Relaxed structures: Sr2Bi2O7

In Sr2Bi2O7, every O atom was replaced by S or Se. Each began in the structure of Sr2Bi2O7, and the atoms and the lattice relaxed within its symmetry.

Sr2Bi2O7 (Imma), relaxed in r2SCAN+D3(BJ):
{"group": "Imma", "cell": {"a": 7.791, "b": 10.774, "c": 7.864}, "sites": [["Bi", "4b", 0, 0, 0.5], ["Bi", "4c", 0.25, 0.25, 0.25], ["O", "4e", 0, 0.25, 0.1469], ["O", "8h", 0, 0.0952, 0.7255], ["O", "16j", 0.2117, 0.1185, 0.4404], ["Sr", "4a", 0, 0, 0], ["Sr", "4d", 0.25, 0.25, 0.75]]}

Sr2Bi2O7 (Imma), relaxed in HISS:
{"group": "Imma", "cell": {"a": 7.712, "b": 10.704, "c": 7.828}, "sites": [["Bi", "4b", 0, 0, 0.5], ["Bi", "4c", 0.25, 0.25, 0.25], ["O", "4e", 0, 0.25, 0.1528], ["O", "8h", 0, 0.0937, 0.7226], ["O", "16j", 0.2083, 0.1187, 0.4361], ["Sr", "4a", 0, 0, 0], ["Sr", "4d", 0.25, 0.25, 0.75]]}

Sr2Bi2Se7 (Imma), unstable to distortion according to a learned potential, relaxed in r2SCAN+D3(BJ):
{"group": "Imma", "cell": {"a": 10.95, "b": 11.169, "c": 10.863}, "sites": [["Bi", "4a", 0, 0, 0], ["Bi", "4c", 0.25, 0.25, 0.25], ["Se", "4e", 0, 0.25, 0.9298], ["Se", "8i", 0.134, 0.25, 0.4933], ["Se", "16j", 0.1272, 0.0175, 0.2354], ["Sr", "4b", 0, 0, 0.5], ["Sr", "4d", 0.25, 0.25, 0.75]]}

Sr2Bi2Se7 (Imma), unstable to distortion according to a learned potential, relaxed in HISS:
{"group": "Imma", "cell": {"a": 10.994, "b": 11.251, "c": 10.787}, "sites": [["Bi", "4a", 0, 0, 0], ["Bi", "4c", 0.25, 0.25, 0.25], ["Se", "4e", 0, 0.25, 0.9288], ["Se", "8i", 0.1226, 0.25, 0.491], ["Se", "16j", 0.128, 0.0194, 0.2349], ["Sr", "4b", 0, 0, 0.5], ["Sr", "4d", 0.25, 0.25, 0.75]]}
